Relaxed structures from a DFT study of the bcc W(110) / about 10 Å of melt-quenched W2N / bcc W(110) junction

They can include metastable forms and reference structures, such as a clean host or a free molecule. Learned potentials proposed many of the starting structures, and made any amorphous part.

The stack (N22W164), relaxed in r2SCAN under constraints:
186
Lattice="8.9633 0 0 -4.4816 9.507 0 0 0 44" pbc="T T F"
W 2.241 0 6.5
W 6.722 0 6.5
W 0 1.584 6.5
W 4.482 1.584 6.5
W 2.241 3.169 6.5
W 6.722 3.169 6.5
W 0 4.753 6.5
W 4.482 4.753 6.5
W -2.241 6.338 6.5
W 2.241 6.338 6.5
W 0 7.922 6.5
W 4.482 7.922 6.5
W 0 0 8.741
W 4.482 0 8.741
W 2.241 1.584 8.741
W 6.722 1.584 8.741
W 0 3.169 8.741
W 4.482 3.169 8.741
W -2.241 4.753 8.741
W 2.241 4.753 8.741
W 0 6.338 8.741
W 4.482 6.338 8.741
W -2.241 7.922 8.741
W 2.241 7.922 8.741
W 2.239 0.002 10.992
W 6.721 0.006 10.979
W 0.005 1.582 10.984
W 4.48 1.583 10.993
W 2.246 3.168 10.994
W 6.717 3.174 10.991
W 0 4.75 10.977
W 4.486 4.753 10.981
W -2.243 6.343 10.993
W 2.241 6.336 10.986
W -0.003 7.928 10.989
W 4.484 7.927 10.986
W 4.468 0.006 13.222
W 8.952 0.001 13.225
W 2.24 1.589 13.249
W 6.713 1.592 13.22
W 4.483 3.148 13.247
W 0.005 3.152 13.213
W -2.23 4.75 13.224
W 2.258 4.74 13.208
W -0.011 6.354 13.205
W 4.496 6.35 13.226
W 2.239 7.909 13.208
W -2.254 7.918 13.253
W 0.043 4.754 15.303
W 6.612 0.027 15.371
W 2.287 0.05 15.44
W 4.533 4.763 15.351
W 2.223 6.354 15.445
W 0.001 1.528 15.472
W 6.702 3.203 15.55
W -0.004 7.88 15.466
W 4.451 7.933 15.504
W 4.476 1.563 15.568
W 2.231 3.203 15.573
W -2.259 6.362 15.602
N 3.078 4.695 16.802
N -1.441 4.785 16.779
N 3.628 9.471 16.832
N -3.313 7.42 17.183
W -0.096 3.3 17.585
W 2.003 1.483 17.747
W 4.635 3.281 17.697
W 0.193 5.992 17.738
W 2.051 8.159 17.658
W 6.888 1.423 17.821
W 4.075 6.201 17.764
W -1.489 8.402 17.856
W 4.753 8.839 18.536
N 1.968 6.248 18.631
N -0.112 1.553 18.738
W 2.285 4.153 18.682
N 0.318 8.643 18.741
W -2.133 4.611 18.782
N -1.4 6.578 18.811
W 4.246 1.094 19.285
N 4.59 7.075 19.614
N 6.185 0.926 19.736
N 2.246 2.318 19.714
W 0.21 3.08 20.318
W 6.115 2.842 20.441
W -2.461 7.196 20.36
W 4.663 5.129 20.459
W 1.89 0.437 20.597
W 7.964 0.688 20.6
W 1.522 5.667 20.692
W 1.033 8.512 20.713
N 3.88 0.191 21.155
N -0.238 6.912 21.317
W 3.449 7.579 21.314
W 3.098 3.18 21.356
W -1.052 5.015 21.553
W 4.685 1.399 22.523
W -1.276 8.457 22.696
W -4.049 9.148 22.663
W 7.922 2.116 22.849
W 5.683 3.919 22.821
W 3.312 5.391 22.932
W 5.65 6.569 22.861
W 1.022 3.997 23.067
W 1.113 6.88 23.084
N -1.2 4.145 23.434
W 2.15 9.325 23.457
W 1.864 1.489 23.554
N -1.7 6.84 24.063
N 0.321 8.405 24.181
W 3.531 3.236 24.456
W 3.607 7.48 24.585
N 5.415 3.67 24.751
W -2.302 5.176 25.14
W 3.938 0.361 25.243
W -2.772 8.176 25.229
W -0.2 0.73 25.326
W 6.281 2.039 25.402
W -0.266 3.602 25.41
W 1.921 5.307 25.449
N 1.907 0.701 25.495
N 2.415 9.449 25.499
W -0.226 6.905 25.556
N 3.196 3.748 26.387
N 3.226 6.725 26.407
N 5.506 5.21 26.647
W 6.286 0.404 27.5
W 1.817 0.495 27.551
W 4.054 2.152 27.568
W -2.604 6.77 27.628
W 4.108 8.277 27.57
W -0.442 2.03 27.683
W 6.335 3.639 27.703
W -0.402 5.211 27.697
W 3.917 5.206 27.715
W -0.436 8.438 27.669
W 1.678 3.588 27.764
W 1.709 6.839 27.803
W 8.506 0.442 29.867
W 4.033 0.482 29.875
W 1.782 2.028 29.913
W 6.263 2.02 29.899
W -0.476 3.618 29.94
W 4.029 3.61 29.91
W 1.77 5.207 29.941
W 6.26 5.213 29.939
W -0.478 6.806 29.934
W 4.042 6.813 29.905
W -2.694 8.402 29.889
W 1.781 8.407 29.911
W 1.776 0.457 32.135
W 6.26 0.461 32.142
W -0.464 2.037 32.145
W 4.018 2.038 32.143
W 6.257 3.623 32.15
W 1.778 6.805 32.15
W -0.465 8.39 32.145
W 4.02 8.387 32.14
W 1.777 3.62 32.155
W -0.465 5.215 32.153
W 4.013 5.213 32.154
W -2.708 6.803 32.151
W 4.016 0.459 34.392
W 8.498 0.459 34.392
W 1.775 2.044 34.392
W 6.257 2.044 34.392
W -0.465 3.628 34.392
W 4.016 3.628 34.392
W 1.775 5.213 34.392
W 6.257 5.213 34.392
W -0.465 6.797 34.392
W 4.016 6.797 34.392
W -2.706 8.382 34.392
W 1.775 8.382 34.392
W 1.775 0.459 36.633
W 6.257 0.459 36.633
W -0.465 2.044 36.633
W 4.016 2.044 36.633
W 1.775 3.628 36.633
W 6.257 3.628 36.633
W -0.465 5.213 36.633
W 4.016 5.213 36.633
W -2.706 6.797 36.633
W 1.775 6.797 36.633
W -0.465 8.382 36.633
W 4.016 8.382 36.633

The stack (N22W164), relaxed in r2SCAN under constraints:
186
Lattice="8.9633 0 0 -4.4816 9.507 0 0 0 44" pbc="T T F"
W 2.241 0 6.5
W 6.722 0 6.5
W 0 1.584 6.5
W 4.482 1.584 6.5
W 2.241 3.169 6.5
W 6.722 3.169 6.5
W 0 4.753 6.5
W 4.482 4.753 6.5
W -2.241 6.338 6.5
W 2.241 6.338 6.5
W 0 7.922 6.5
W 4.482 7.922 6.5
W 0 0 8.741
W 4.482 0 8.741
W 2.241 1.584 8.741
W 6.722 1.584 8.741
W 0 3.169 8.741
W 4.482 3.169 8.741
W -2.241 4.753 8.741
W 2.241 4.753 8.741
W 0 6.338 8.741
W 4.482 6.338 8.741
W -2.241 7.922 8.741
W 2.241 7.922 8.741
W 2.251 0.003 10.988
W 0.005 1.589 10.979
W 4.481 1.575 10.995
W 2.244 3.173 10.981
W 6.724 3.166 10.984
W 4.488 4.749 10.978
W 0.004 4.765 10.98
W -2.24 6.345 10.989
W 2.238 6.342 10.995
W -0.002 7.925 10.999
W 4.476 7.925 10.977
W 2.234 9.5 10.984
W 0 0.014 13.178
W 2.247 1.578 13.245
W 6.724 1.566 13.215
W 4.473 3.135 13.203
W 0.038 3.177 13.204
W -2.198 4.757 13.198
W 2.249 4.768 13.216
W 4.471 6.326 13.188
W 0.008 6.377 13.248
W -2.243 7.915 13.22
W 2.212 7.923 13.248
W 0.004 9.495 13.293
W 4.58 4.717 15.319
W 4.451 7.912 15.298
W 2.2 0.023 15.434
W 6.685 3.114 15.354
W 0.068 4.814 15.399
W 0.028 1.589 15.483
W 2.295 3.233 15.506
W -2.273 6.358 15.518
W 2.3 9.427 15.505
W 4.487 1.604 15.565
W -0.137 7.947 15.684
W 2.237 6.452 15.79
N -0.656 3.325 16.488
N 3.14 4.765 16.712
N 1.463 8.092 16.923
N -3.416 7.517 16.952
N -1.198 8.915 17.266
W 2.183 1.445 17.629
N 4.304 1.624 17.754
W 5.439 3.314 17.805
W -1.289 4.976 17.761
W 4.416 6.041 17.773
W 4.506 9.087 17.809
W 6.255 0.623 18.042
W -0.786 2.275 18.119
W 1.755 4.62 18.111
W -2.024 7.431 18.396
W 2.305 7.551 18.793
W 3.974 0.027 19.138
N 0.591 1.201 19.07
N -0.044 4.027 19.065
W 3.521 2.917 19.536
W 5.765 4.952 19.814
W 0.133 6.074 19.791
W 4.801 7.497 20.22
W 8.105 0.306 20.329
W 1.932 0.63 20.538
W 5.943 2.122 20.629
W 1.036 3.512 20.692
W 3.053 5.354 20.674
N 1.816 6.983 20.736
W -1.679 7.728 21.127
W 1.069 8.797 21.119
N 6.199 4.018 21.514
N -0.625 2.239 21.586
N -0.096 5.093 21.565
W 3.566 2.571 22.156
N 5.13 1.087 22.262
W 5.673 5.868 22.398
N -0.282 7.901 22.495
W 3.032 7.308 22.608
W 7.265 0.84 22.779
W -3.813 8.747 22.843
W -1.267 3.871 22.864
W 0.952 1.985 22.957
W 3.283 0.169 23.13
W 1.156 5.151 23.086
N 2.176 3.471 23.614
W 3.755 4.794 23.603
N 4.696 2.993 24.044
N -2.058 5.614 23.998
W 0.911 7.903 24.025
N -2.486 8.54 24.372
W 5.478 1.115 24.657
W 7.829 2.322 24.969
W 5.437 6.819 25.06
W 5.942 4.105 25.243
W 3.345 8.847 25.217
W -0.541 5.659 25.284
W 1.218 0.611 25.44
W 3.371 2.249 25.425
W 1.248 3.673 25.452
W 2.522 6.26 25.477
W -0.97 8.554 25.675
N 0.613 7.134 26.173
N 6.683 0.745 26.301
N 4.288 5.669 26.388
N 0.053 2.315 26.546
W 5.781 2.298 27.493
W 1.421 8.681 27.549
W -0.874 3.902 27.607
W 3.623 4.028 27.563
W 3.609 0.744 27.705
W 8.202 0.75 27.749
W 5.941 5.527 27.682
W 1.322 5.509 27.764
W -0.882 7.054 27.819
W 3.675 7.174 27.75
W -3.083 8.656 27.75
W 1.533 2.354 27.878
W 5.899 0.764 29.881
W -0.84 2.36 29.933
W 3.694 2.365 29.929
W 5.888 3.92 29.88
W 3.654 5.521 29.935
W 1.415 7.119 29.948
W 1.427 0.753 29.995
W 1.416 3.945 29.97
W -0.842 5.499 29.967
W -3.081 7.089 29.963
W -0.819 8.687 29.961
W 3.643 8.703 29.972
W 3.667 0.77 32.181
W 8.133 0.766 32.185
W 1.42 2.348 32.196
W 5.902 2.35 32.17
W -0.832 3.93 32.181
W 3.664 3.932 32.172
W 1.42 5.525 32.191
W 5.892 5.511 32.182
W -0.823 7.101 32.188
W 3.655 7.099 32.19
W -3.062 8.68 32.193
W 1.414 8.695 32.182
W 1.418 0.764 34.429
W 5.9 0.764 34.429
W -0.823 2.349 34.429
W 3.659 2.349 34.429
W 1.418 3.933 34.429
W 5.9 3.933 34.429
W -0.823 5.518 34.429
W 3.659 5.518 34.429
W -3.063 7.102 34.429
W 1.418 7.102 34.429
W -0.823 8.687 34.429
W 3.659 8.687 34.429
W 3.659 0.764 36.67
W 8.141 0.764 36.67
W 1.418 2.349 36.67
W 5.9 2.349 36.67
W -0.823 3.933 36.67
W 3.659 3.933 36.67
W 1.418 5.518 36.67
W 5.9 5.518 36.67
W -0.823 7.102 36.67
W 3.659 7.102 36.67
W -3.063 8.687 36.67
W 1.418 8.687 36.67

The stack (N22W164), relaxed in r2SCAN under constraints:
186
Lattice="8.9633 0 0 -4.4816 9.507 0 0 0 44" pbc="T T F"
W 2.241 0 6.5
W 6.722 0 6.5
W 0 1.584 6.5
W 4.482 1.584 6.5
W 2.241 3.169 6.5
W 6.722 3.169 6.5
W 0 4.753 6.5
W 4.482 4.753 6.5
W -2.241 6.338 6.5
W 2.241 6.338 6.5
W 0 7.922 6.5
W 4.482 7.922 6.5
W 0 0 8.741
W 4.482 0 8.741
W 2.241 1.584 8.741
W 6.722 1.584 8.741
W 0 3.169 8.741
W 4.482 3.169 8.741
W -2.241 4.753 8.741
W 2.241 4.753 8.741
W 0 6.338 8.741
W 4.482 6.338 8.741
W -2.241 7.922 8.741
W 2.241 7.922 8.741
W 2.243 0.002 10.983
W 6.723 0.002 10.988
W 0 1.589 10.99
W 4.486 1.587 10.982
W 2.23 3.162 11
W 6.738 3.165 11
W 0.001 4.748 10.998
W 4.482 4.745 10.978
W -2.238 6.333 10.984
W 2.237 6.331 10.98
W -0.005 7.918 10.977
W 4.48 7.923 10.973
W 0.006 0.026 13.229
W 2.239 1.606 13.231
W 6.745 1.59 13.246
W 4.513 3.179 13.208
W -2.23 4.745 13.232
W 2.241 4.742 13.232
W -0.006 6.321 13.235
W 4.478 6.318 13.187
W -2.246 7.928 13.185
W 2.225 7.929 13.162
W -0.003 9.502 13.208
W -0.009 3.182 13.315
W 4.333 7.837 15.32
W 4.521 1.622 15.37
W 2.192 6.325 15.434
W -2.213 6.359 15.447
W 0.033 7.924 15.394
W 2.345 3.141 15.476
W 4.494 4.766 15.481
W -2.247 9.503 15.502
W 2.263 9.479 15.5
W 0.014 1.57 15.565
W 6.703 3.209 15.612
W 0.013 4.693 15.57
N -3.07 7.954 16.519
N 0.788 3.141 16.901
N 1.85 5.945 17.328
W 4.481 0.238 17.469
W 4.501 3.095 17.726
N 6.706 3.202 17.683
W -1.599 7.659 17.831
W 4.39 8.927 17.768
W 6.885 1.196 17.888
W 1.822 1.577 17.931
W 6.402 5.189 17.89
W 3.851 6.139 17.946
W 1.344 7.628 18.265
W 1.694 4.297 18.397
N 3.604 1.449 18.851
N -2.868 8.91 18.87
N -0.325 7.99 19.409
W 7.076 3.277 19.746
W -0.618 5.949 19.764
W 5.374 7.175 20.005
W 3.031 8.682 20
W 5.213 1.354 20.08
W 0.055 1.468 20.073
W 4.527 4.388 20.071
N 2.485 4.07 20.23
W 2.712 0.089 20.4
W 2.407 6.08 20.789
W 0.568 3.862 20.939
W 0.588 8.206 21.114
W 2.855 2.478 21.424
N 4.486 6.052 21.515
N 8.353 0.242 21.646
W -2.335 5.247 21.619
N 5.596 0.528 21.982
W 5.564 2.706 22.332
W -2.026 8.02 22.421
W 3.92 7.82 22.482
W 0.005 5.962 22.595
W 1.033 1.062 22.714
W -0.856 3.372 22.997
W 4.183 4.763 23.061
W 7.194 0.935 23.194
W 4.057 0.498 23.301
N 3.633 2.594 23.296
N -3.559 8.667 23.507
N -1.843 6.341 23.57
W 1.866 3.759 23.689
N 2.709 8.434 24.084
W 1.851 6.617 24.184
N 4.384 6.323 24.335
W -0.541 7.461 24.993
N 7.483 1.148 25.144
W -2.611 9.155 25.162
N 3.936 0.018 25.341
W 0.278 2.034 25.269
W 6.471 2.877 25.285
W -0.204 4.71 25.316
W 3.078 2.009 25.424
W -2.834 6.096 25.417
N 1.748 5.03 25.454
W 1.531 9.384 25.587
W 3.712 4.718 25.693
W 3.84 7.693 25.742
N 4.804 3.155 26.422
N -1.865 4.539 26.413
N -4.105 9.413 26.446
W -0.817 9.36 27.593
W 1.297 1.357 27.742
W -0.883 3.067 27.735
W 1.382 4.637 27.68
W -0.896 6.238 27.713
W 1.334 7.734 27.708
W -3.067 7.819 27.693
W 5.815 1.524 27.808
W 5.698 4.611 27.882
W 3.583 6.233 27.904
W 3.436 9.418 27.927
W 3.45 3.01 27.953
W 3.538 1.41 30.03
W 8.028 1.478 30.032
W 1.282 3.042 30.013
W -0.927 4.628 29.995
W 1.304 6.196 30.001
W 5.804 6.215 30.029
W -0.93 7.787 29.967
W 3.557 7.816 30.04
W -3.155 9.375 30.024
W 1.267 9.364 30.005
W 5.785 3.03 30.065
W 3.529 4.625 30.095
W 1.302 7.788 32.247
W 5.78 1.446 32.269
W 1.304 1.455 32.258
W -0.939 3.045 32.269
W 3.536 3.033 32.271
W 1.288 4.626 32.259
W 5.792 4.625 32.269
W -0.933 6.211 32.253
W 3.542 6.211 32.279
W -3.175 7.793 32.265
W -0.94 9.368 32.266
W 3.539 9.38 32.263
W 3.54 1.453 34.509
W 8.022 1.453 34.509
W 1.299 3.038 34.509
W 5.781 3.038 34.509
W -0.942 4.622 34.509
W 3.54 4.622 34.509
W 1.299 6.207 34.509
W 5.781 6.207 34.509
W -0.942 7.791 34.509
W 3.54 7.791 34.509
W -3.182 9.376 34.509
W 1.299 9.376 34.509
W 1.299 1.453 36.75
W 5.781 1.453 36.75
W -0.942 3.038 36.75
W 3.54 3.038 36.75
W 1.299 4.622 36.75
W 5.781 4.622 36.75
W -0.942 6.207 36.75
W 3.54 6.207 36.75
W -3.182 7.791 36.75
W 1.299 7.791 36.75
W -0.942 9.376 36.75
W 3.54 9.376 36.75

One of the parted halves (N8W72), relaxed in r2SCAN with the first 24 atoms held:
80
Lattice="8.9633 0 0 -4.4816 9.507 0 0 0 44" pbc="T T F"
W 2.241 0 6.5
W 6.722 0 6.5
W 0 1.584 6.5
W 4.482 1.584 6.5
W 2.241 3.169 6.5
W 6.722 3.169 6.5
W 0 4.753 6.5
W 4.482 4.753 6.5
W -2.241 6.338 6.5
W 2.241 6.338 6.5
W 0 7.922 6.5
W 4.482 7.922 6.5
W 0 0 8.741
W 4.482 0 8.741
W 2.241 1.584 8.741
W 6.722 1.584 8.741
W 0 3.169 8.741
W 4.482 3.169 8.741
W -2.241 4.753 8.741
W 2.241 4.753 8.741
W 0 6.338 8.741
W 4.482 6.338 8.741
W -2.241 7.922 8.741
W 2.241 7.922 8.741
W 2.246 0.002 10.986
W 6.718 0.001 10.997
W 0.001 1.585 10.975
W 4.488 1.58 11.001
W 2.247 3.166 10.988
W 6.719 3.165 10.99
W 4.483 4.74 10.978
W 0.002 4.752 10.989
W -2.231 6.335 10.985
W 2.234 6.341 10.99
W -0.001 7.928 10.981
W 4.481 7.922 10.974
W -0.002 0.018 13.199
W 2.242 1.581 13.228
W 6.734 1.582 13.248
W 4.491 3.149 13.249
W -0.003 3.169 13.214
W 2.254 4.749 13.221
W 6.719 4.748 13.232
W 4.482 6.334 13.178
W 0.008 6.355 13.246
W -2.223 7.93 13.203
W 2.216 7.933 13.203
W 4.488 0.005 13.27
W 4.408 7.893 15.276
W 0.091 4.726 15.374
W 4.414 4.784 15.425
W 4.508 1.548 15.511
W 0.017 1.589 15.455
W 2.25 3.141 15.482
W 6.689 3.226 15.545
W 2.258 6.345 15.506
W -2.243 6.383 15.482
W -2.176 9.484 15.491
W 0.068 7.911 15.571
W 2.24 9.485 15.567
N -1.592 4.787 16.671
N -3.076 7.983 16.719
W 4.778 6.366 17.577
W -4.282 9.484 17.558
W -0.119 3.095 17.744
W 4.435 3.357 17.664
W 2.248 4.879 17.716
W -0.25 6.023 17.705
N 2.709 9.329 17.733
W 2.363 1.648 17.754
W 6.462 1.66 17.795
W -1.482 8.384 18.003
W 1.186 8.233 18.236
W 6.666 4.53 18.532
N 0.581 1.611 18.728
N -2.064 6.484 18.724
N 4.178 4.983 18.793
N 1.4 6.381 18.763
W 4.369 1.152 19.243
N -0.162 8.805 19.561

One of the parted halves (N14W92), relaxed in r2SCAN with the first 24 atoms held:
106
Lattice="8.9633 0 0 -4.4816 9.507 0 0 0 44" pbc="T T F"
W 4.016 0.459 34.392
W 8.498 0.459 34.392
W 1.775 2.044 34.392
W 6.257 2.044 34.392
W -0.465 3.628 34.392
W 4.016 3.628 34.392
W 1.775 5.213 34.392
W 6.257 5.213 34.392
W -0.465 6.797 34.392
W 4.016 6.797 34.392
W -2.706 8.382 34.392
W 1.775 8.382 34.392
W 1.775 0.459 36.633
W 6.257 0.459 36.633
W -0.465 2.044 36.633
W 4.016 2.044 36.633
W 1.775 3.628 36.633
W 6.257 3.628 36.633
W -0.465 5.213 36.633
W 4.016 5.213 36.633
W -2.706 6.797 36.633
W 1.775 6.797 36.633
W -0.465 8.382 36.633
W 4.016 8.382 36.633
N 4.894 6.906 19.657
N 1.904 2.413 19.927
N -0.29 6.523 20.251
W 6.266 2.802 20.424
W -2.325 7.261 20.447
N 5.655 0.851 20.513
W 0.11 2.863 20.457
W 4.884 5.025 20.464
N -1.218 8.919 20.653
W 1.435 5.721 20.795
W 7.659 0.577 20.898
W 0.732 8.396 20.894
W 1.872 0.702 20.961
W 3.561 7.417 21.013
W 3.11 3.222 21.294
W -1.16 4.949 21.349
W 4.68 1.419 22.323
W -4.117 9.033 22.685
W 5.696 3.833 22.777
W 5.82 6.58 22.782
W -1.163 8.518 22.818
W 7.96 2.115 22.925
W 3.412 5.424 22.876
W 1.015 4.026 22.974
W 1.248 6.867 23.154
N -1.153 4.186 23.356
W 1.877 1.468 23.55
W 2.112 9.312 23.603
N -1.659 6.853 24.092
N 0.351 8.385 24.264
W 3.554 3.247 24.39
W 3.65 7.373 24.578
N 5.416 3.71 24.729
W -2.291 5.176 25.12
W 3.918 0.402 25.241
W -0.225 0.719 25.341
W -2.783 8.153 25.264
W 6.267 2.093 25.411
W -0.256 3.605 25.384
W 1.91 5.25 25.422
N 1.877 0.671 25.499
N 6.836 0.007 25.571
W -0.213 6.913 25.586
N 3.206 3.734 26.352
N 3.229 6.697 26.399
N 5.517 5.207 26.638
W 6.285 0.415 27.526
W 1.818 0.491 27.557
W 4.048 2.153 27.564
W -2.607 6.768 27.629
W 4.1 8.272 27.562
W -0.436 2.039 27.686
W 6.337 3.643 27.698
W -0.399 5.202 27.697
W 3.922 5.191 27.704
W -0.436 8.441 27.686
W 1.688 3.589 27.755
W 1.711 6.825 27.795
W 8.503 0.442 29.867
W 4.031 0.482 29.882
W 1.782 2.028 29.914
W 6.262 2.024 29.903
W -0.475 3.619 29.936
W 4.03 3.609 29.907
W 1.774 5.205 29.937
W 6.26 5.214 29.941
W -0.479 6.803 29.936
W 4.041 6.811 29.903
W -2.698 8.402 29.891
W 1.783 8.402 29.912
W 1.775 0.456 32.136
W 6.26 0.46 32.143
W -0.464 2.035 32.146
W 4.018 2.038 32.144
W 6.258 3.623 32.149
W 1.777 6.804 32.15
W -0.465 8.39 32.145
W 4.019 8.385 32.139
W 1.777 3.619 32.154
W -0.464 5.213 32.153
W 4.012 5.213 32.154
W -2.708 6.802 32.151

One of the parted halves (N22W104), relaxed in r2SCAN with the first 24 atoms held:
126
Lattice="8.9633 0 0 -4.4816 9.507 0 0 0 44" pbc="T T F"
W 2.241 0 6.5
W 6.722 0 6.5
W 0 1.584 6.5
W 4.482 1.584 6.5
W 2.241 3.169 6.5
W 6.722 3.169 6.5
W 0 4.753 6.5
W 4.482 4.753 6.5
W -2.241 6.338 6.5
W 2.241 6.338 6.5
W 0 7.922 6.5
W 4.482 7.922 6.5
W 0 0 8.741
W 4.482 0 8.741
W 2.241 1.584 8.741
W 6.722 1.584 8.741
W 0 3.169 8.741
W 4.482 3.169 8.741
W -2.241 4.753 8.741
W 2.241 4.753 8.741
W 0 6.338 8.741
W 4.482 6.338 8.741
W -2.241 7.922 8.741
W 2.241 7.922 8.741
W 2.241 0.002 10.985
W 6.722 0.001 10.989
W -0.001 1.588 10.989
W 4.484 1.586 10.983
W 2.229 3.161 11
W 6.736 3.164 10.998
W 0.001 4.748 10.997
W 4.48 4.743 10.979
W -2.239 6.333 10.984
W 2.236 6.331 10.98
W -0.007 7.918 10.977
W 4.48 7.922 10.973
W 0.001 0.025 13.229
W 2.238 1.607 13.235
W 6.741 1.59 13.244
W 4.511 3.177 13.209
W -2.233 4.745 13.228
W 2.241 4.74 13.233
W -0.006 6.323 13.235
W 4.475 6.315 13.188
W -2.246 7.927 13.186
W 2.223 7.929 13.162
W -0.004 9.501 13.209
W -0.012 3.181 13.306
W 4.335 7.834 15.315
W 4.52 1.615 15.378
W 2.196 6.324 15.443
W -2.215 6.356 15.445
W 0.038 7.919 15.4
W 2.349 3.146 15.477
W 4.499 4.758 15.484
W -2.249 9.505 15.504
W 2.257 9.48 15.51
W 0.007 1.567 15.558
W 6.695 3.207 15.604
W 0.004 4.685 15.555
N -3.071 7.942 16.514
N 0.771 3.178 16.887
N 1.911 5.884 17.324
W 4.473 0.245 17.495
W 4.501 3.111 17.731
N 6.701 3.207 17.676
W -1.586 7.653 17.816
W 4.407 8.937 17.752
W 6.886 1.207 17.893
W 1.755 1.614 17.925
W 6.413 5.19 17.912
W 3.87 6.112 18.01
W 1.399 7.605 18.205
W 1.502 4.359 18.478
N 3.563 1.506 18.8
N -2.844 8.909 18.841
N -0.252 8.003 19.331
W 7.116 3.284 19.733
W -0.562 5.97 19.741
W 3.034 8.738 19.947
W 5.395 7.194 20.008
W 5.159 1.413 20.081
W 0.058 1.511 20.151
N 2.456 4.08 20.246
W 4.559 4.366 20.154
W 2.651 0.242 20.355
W 2.474 6.114 20.719
W 0.634 8.267 21.049
W 0.566 3.895 21.068
W 2.8 2.557 21.521
W -2.315 5.249 21.611
N 4.523 6.048 21.631
N 8.269 0.296 21.706
N 5.671 0.613 21.931
W -1.934 8.017 22.252
W 5.573 2.732 22.372
W 3.756 7.847 22.381
W 0.123 5.963 22.623
W 0.961 1.021 22.81
W -0.927 3.416 23.148
W 4.097 0.437 23.241
W 4.211 4.741 23.235
N 3.654 2.591 23.346
N -3.514 8.504 23.338
W 7.172 0.923 23.352
N -1.938 6.305 23.363
W 1.753 3.68 23.821
N 2.919 8.427 24.253
W 1.92 6.596 24.455
N 4.104 6.262 24.565
W -0.674 7.355 24.707
W -2.749 9.056 25.053
W 3.272 1.879 25.212
W 6.347 3.085 25.206
W 0.15 1.775 25.265
W 6.036 6.099 25.269
W 1.336 9.217 25.274
W -0.25 4.776 25.406
N -0.725 9.342 25.433
N 7.052 1.282 25.548
W 3.613 4.678 25.838
N 1.712 4.964 25.754
W 3.99 7.807 25.926
N -2.065 4.649 26.245
N 0.242 0.026 26.309
N 4.428 2.995 26.303

One of the parted halves (W60), relaxed in r2SCAN with the first 24 atoms held:
60
Lattice="8.9633 0 0 -4.4816 9.507 0 0 0 44" pbc="T T F"
W 3.54 1.453 34.509
W 8.022 1.453 34.509
W 1.299 3.038 34.509
W 5.781 3.038 34.509
W -0.942 4.622 34.509
W 3.54 4.622 34.509
W 1.299 6.207 34.509
W 5.781 6.207 34.509
W -0.942 7.791 34.509
W 3.54 7.791 34.509
W -3.182 9.376 34.509
W 1.299 9.376 34.509
W 1.299 1.453 36.75
W 5.781 1.453 36.75
W -0.942 3.038 36.75
W 3.54 3.038 36.75
W 1.299 4.622 36.75
W 5.781 4.622 36.75
W -0.942 6.207 36.75
W 3.54 6.207 36.75
W -3.182 7.791 36.75
W 1.299 7.791 36.75
W -0.942 9.376 36.75
W 3.54 9.376 36.75
W 1.297 1.453 27.861
W 5.779 1.454 27.861
W -0.943 3.038 27.861
W 3.538 3.038 27.861
W 1.297 4.623 27.861
W 5.779 4.622 27.861
W -0.944 6.207 27.861
W 3.538 6.207 27.861
W -3.184 7.792 27.861
W 1.297 7.791 27.861
W -0.943 9.376 27.861
W 3.538 9.376 27.861
W 3.538 1.453 30.019
W 8.02 1.453 30.019
W 1.298 3.038 30.019
W 5.779 3.038 30.019
W -0.943 4.623 30.019
W 3.538 4.622 30.019
W 1.298 6.207 30.018
W 5.779 6.207 30.019
W -0.943 7.791 30.019
W 3.538 7.791 30.019
W -3.184 9.376 30.019
W 1.298 9.376 30.019
W 1.298 1.453 32.265
W 5.78 1.453 32.265
W -0.943 3.038 32.265
W 3.539 3.038 32.265
W 1.298 4.622 32.265
W 5.78 4.622 32.266
W -0.942 6.207 32.265
W 3.539 6.207 32.265
W -3.183 7.791 32.265
W 1.298 7.791 32.265
W -0.943 9.376 32.265
W 3.539 9.376 32.266

One of the parted halves (N3W60), relaxed in r2SCAN with the first 24 atoms held:
63
Lattice="8.9633 0 0 -4.4816 9.507 0 0 0 44" pbc="T T F"
W 2.241 0 6.5
W 6.722 0 6.5
W 0 1.584 6.5
W 4.482 1.584 6.5
W 2.241 3.169 6.5
W 6.722 3.169 6.5
W 0 4.753 6.5
W 4.482 4.753 6.5
W -2.241 6.338 6.5
W 2.241 6.338 6.5
W 0 7.922 6.5
W 4.482 7.922 6.5
W 0 0 8.741
W 4.482 0 8.741
W 2.241 1.584 8.741
W 6.722 1.584 8.741
W 0 3.169 8.741
W 4.482 3.169 8.741
W -2.241 4.753 8.741
W 2.241 4.753 8.741
W 0 6.338 8.741
W 4.482 6.338 8.741
W -2.241 7.922 8.741
W 2.241 7.922 8.741
W 2.245 0.002 10.986
W -0.001 1.581 10.968
W 4.481 1.586 10.986
W 2.24 3.172 10.991
W 6.722 3.168 10.994
W -0.001 4.759 10.976
W 4.484 4.752 10.989
W -2.247 6.338 10.987
W 2.247 6.334 10.977
W 0 7.921 10.981
W 4.482 7.919 10.983
W 2.238 9.505 10.98
W 4.49 0.02 13.237
W 2.218 1.569 13.219
W 6.747 1.604 13.22
W 0.009 3.163 13.216
W 2.232 4.732 13.234
W -2.231 4.759 13.237
W 0.021 6.379 13.215
W -2.237 7.922 13.215
W 2.239 7.936 13.21
W 4.474 9.485 13.205
W 4.48 3.161 13.251
W 4.457 6.319 13.255
W 4.482 1.596 15.347
W 4.568 7.944 15.341
W 2.236 0.033 15.385
W 0.003 1.556 15.444
W 6.736 3.129 15.431
W -0.062 4.775 15.394
W -2.235 6.345 15.39
W -0.086 7.923 15.426
W 2.236 9.458 15.446
W 2.243 3.209 15.515
W 4.595 4.724 15.456
W 2.235 6.322 15.585
N 0.012 3.188 16.518
N 1.617 7.93 16.544
N 2.94 4.759 16.564
